Relaxed structures from a DFT study of the hcp Ru(0001) / 6 atomic planes of O-terminated rutile RuO2(100) / hcp Ru(0001) junction

They can include metastable forms and reference structures, such as a clean host or a free molecule. Learned potentials proposed many of the starting structures, and made any amorphous part.

One of the parted halves (O20Ru70), relaxed in r2SCAN with the first 24 atoms held:
90
Lattice="4.6161 0 0 0 15.9942 0 0 0 38" pbc="T T F"
Ru 2.957 0.133 6.5
Ru 0.649 1.466 6.5
Ru 2.957 2.798 6.5
Ru 0.649 4.131 6.5
Ru 2.957 5.464 6.5
Ru 0.649 6.797 6.5
Ru 2.957 8.13 6.5
Ru 0.649 9.463 6.5
Ru 2.957 10.796 6.5
Ru 0.649 12.128 6.5
Ru 2.957 13.461 6.5
Ru 0.649 14.794 6.5
Ru 1.418 0.133 8.648
Ru 3.726 1.466 8.648
Ru 1.418 2.798 8.648
Ru 3.726 4.131 8.648
Ru 1.418 5.464 8.648
Ru 3.726 6.797 8.648
Ru 1.418 8.13 8.648
Ru 3.726 9.463 8.648
Ru 1.418 10.796 8.648
Ru 3.726 12.128 8.648
Ru 1.418 13.461 8.648
Ru 3.726 14.794 8.648
Ru 2.96 0.139 10.77
Ru 0.643 1.467 10.818
Ru 2.963 2.795 10.796
Ru 0.655 4.131 10.821
Ru 2.96 5.472 10.791
Ru 0.648 6.803 10.825
Ru 2.96 8.135 10.795
Ru 0.635 9.449 10.803
Ru 2.957 10.787 10.757
Ru 0.631 12.123 10.772
Ru 2.956 13.468 10.752
Ru 0.631 14.804 10.79
Ru 1.424 0.127 12.943
Ru 3.746 4.121 12.943
Ru 1.436 10.78 12.886
Ru 3.697 12.128 12.904
Ru 1.438 13.464 12.859
Ru 3.727 1.461 12.981
Ru 1.415 2.802 13.01
Ru 1.409 5.473 12.951
Ru 3.751 6.817 12.985
Ru 1.424 8.129 13.007
Ru 3.728 9.464 12.984
Ru 3.712 14.802 12.964
Ru 0.597 12.124 14.856
Ru 3.059 5.47 14.97
Ru 2.914 13.458 15.043
Ru 0.613 14.775 15.026
Ru 2.972 0.16 15.083
Ru 0.658 1.464 15.14
Ru 3.029 2.862 15.052
Ru 3.004 8.106 15.105
Ru 0.638 9.472 15.115
Ru 2.921 10.803 15.06
Ru 0.72 4.137 15.161
Ru 0.71 6.805 15.236
O 1.485 13.735 16.573
O 1.739 0.892 16.736
O 2.053 3.954 16.67
O 1.552 10.368 16.668
O 2.028 7.305 16.797
Ru 0.398 12.02 17.279
Ru 0.541 15.373 17.445
Ru 0.755 2.591 17.524
Ru 3.258 5.659 17.479
Ru 0.719 8.668 17.583
O 4.087 13.727 18.016
O 4.151 10.397 18.065
O 4.253 0.966 18.154
O 4.201 3.999 18.163
O 4.405 7.037 18.446
O 1.675 12.172 18.717
O 1.81 15.224 18.896
O 2.057 5.243 19.037
O 1.919 2.359 19.075
O 1.808 9.25 19.093
Ru 2.823 10.732 19.321
Ru 2.875 13.686 19.431
Ru 3.032 0.756 19.59
Ru 3.246 3.745 19.825
Ru 0.827 6.324 19.973
O 3.641 15.167 20.388
O 3.255 12.14 20.513
O 3.771 2.16 20.619
O 4.275 5.057 20.643
O 1.469 7.31 21.143

One of the parted halves (O20Ru70, net moment 0.3 μB), relaxed in r2SCAN with the first 24 atoms held:
90
Lattice="4.6161 0 0 0 15.9942 0 0 0 38" pbc="T T F"
Ru 2.957 0.133 6.5
Ru 0.649 1.466 6.5
Ru 2.957 2.798 6.5
Ru 0.649 4.131 6.5
Ru 2.957 5.464 6.5
Ru 0.649 6.797 6.5
Ru 2.957 8.13 6.5
Ru 0.649 9.463 6.5
Ru 2.957 10.796 6.5
Ru 0.649 12.128 6.5
Ru 2.957 13.461 6.5
Ru 0.649 14.794 6.5
Ru 1.418 0.133 8.648
Ru 3.726 1.466 8.648
Ru 1.418 2.798 8.648
Ru 3.726 4.131 8.648
Ru 1.418 5.464 8.648
Ru 3.726 6.797 8.648
Ru 1.418 8.13 8.648
Ru 3.726 9.463 8.648
Ru 1.418 10.796 8.648
Ru 3.726 12.128 8.648
Ru 1.418 13.461 8.648
Ru 3.726 14.794 8.648
Ru 2.96 0.138 10.771
Ru 0.643 1.466 10.818
Ru 2.963 2.794 10.796
Ru 0.654 4.131 10.821
Ru 2.961 5.471 10.79
Ru 0.648 6.803 10.823
Ru 2.961 8.136 10.793
Ru 0.635 9.451 10.802
Ru 2.958 10.789 10.757
Ru 0.631 12.123 10.773
Ru 2.957 13.468 10.753
Ru 0.631 14.804 10.792
Ru 1.423 0.126 12.944
Ru 3.745 4.12 12.942
Ru 1.41 5.473 12.948
Ru 1.436 10.784 12.887
Ru 3.701 12.129 12.908
Ru 1.437 13.462 12.863
Ru 3.726 1.461 12.981
Ru 1.414 2.803 13.01
Ru 3.751 6.816 12.98
Ru 1.424 8.13 13.001
Ru 3.73 9.465 12.98
Ru 3.714 14.802 12.967
Ru 0.6 12.126 14.871
Ru 3.06 5.471 14.965
Ru 2.917 13.458 15.043
Ru 0.619 14.772 15.036
Ru 2.971 0.16 15.081
Ru 0.655 1.462 15.139
Ru 3.031 2.862 15.054
Ru 3.005 8.106 15.096
Ru 0.641 9.471 15.113
Ru 2.925 10.802 15.054
Ru 0.716 4.135 15.167
Ru 0.711 6.802 15.224
O 1.511 13.75 16.59
O 1.734 0.907 16.737
O 2.052 3.96 16.67
O 1.573 10.363 16.661
O 2.032 7.305 16.784
Ru 0.445 12.023 17.302
Ru 0.542 15.385 17.444
Ru 0.74 2.607 17.522
Ru 3.26 5.674 17.468
Ru 0.726 8.67 17.573
O 4.117 13.72 18.04
O 4.237 0.982 18.143
O 4.186 10.396 18.06
O 4.193 4.016 18.18
O 4.409 7.048 18.437
O 1.73 12.166 18.749
O 1.82 15.273 18.884
O 2.065 5.275 19.026
O 1.915 2.392 19.077
O 1.833 9.229 19.051
Ru 2.869 10.696 19.335
Ru 2.895 13.693 19.458
Ru 3.026 0.766 19.601
Ru 3.212 3.765 19.831
Ru 0.815 6.323 19.979
O 3.44 12.133 20.439
O 3.634 15.17 20.413
O 3.773 2.155 20.622
O 4.263 5.072 20.654
O 1.453 7.327 21.139

One of the parted halves (Ru60), relaxed in r2SCAN with the first 24 atoms held:
60
Lattice="4.6161 0 0 0 15.9942 0 0 0 38" pbc="T T F"
Ru 1.414 0.439 28.471
Ru 3.722 1.772 28.471
Ru 1.414 3.105 28.471
Ru 3.722 4.437 28.471
Ru 1.414 5.77 28.471
Ru 3.722 7.103 28.471
Ru 1.414 8.436 28.471
Ru 3.722 9.769 28.471
Ru 1.414 11.102 28.471
Ru 3.722 12.435 28.471
Ru 1.414 13.767 28.471
Ru 3.722 15.1 28.471
Ru 2.952 0.439 30.619
Ru 0.644 1.772 30.619
Ru 2.952 3.105 30.619
Ru 0.644 4.437 30.619
Ru 2.952 5.77 30.619
Ru 0.644 7.103 30.619
Ru 2.952 8.436 30.619
Ru 0.644 9.769 30.619
Ru 2.952 11.102 30.619
Ru 0.644 12.435 30.619
Ru 2.952 13.767 30.619
Ru 0.644 15.1 30.619
Ru 2.952 0.436 22.089
Ru 0.644 1.767 22.089
Ru 2.952 3.101 22.089
Ru 0.644 4.434 22.089
Ru 2.952 5.767 22.089
Ru 0.644 7.1 22.089
Ru 2.951 8.432 22.09
Ru 0.643 9.766 22.089
Ru 2.952 11.098 22.09
Ru 0.644 12.43 22.089
Ru 2.952 13.764 22.089
Ru 0.643 15.096 22.089
Ru 1.414 0.438 24.163
Ru 3.722 1.771 24.163
Ru 1.414 3.104 24.163
Ru 3.722 4.437 24.163
Ru 1.414 5.77 24.163
Ru 3.722 7.102 24.163
Ru 1.414 8.435 24.163
Ru 3.722 9.768 24.163
Ru 1.413 11.101 24.163
Ru 3.721 12.434 24.162
Ru 1.414 13.767 24.164
Ru 3.722 15.1 24.163
Ru 2.95 0.439 26.325
Ru 0.642 1.772 26.325
Ru 2.95 3.104 26.325
Ru 0.642 4.437 26.325
Ru 2.95 5.77 26.325
Ru 0.642 7.103 26.325
Ru 2.95 8.436 26.325
Ru 0.642 9.769 26.325
Ru 2.95 11.102 26.325
Ru 0.641 12.434 26.325
Ru 2.95 13.767 26.325
Ru 0.642 15.1 26.325
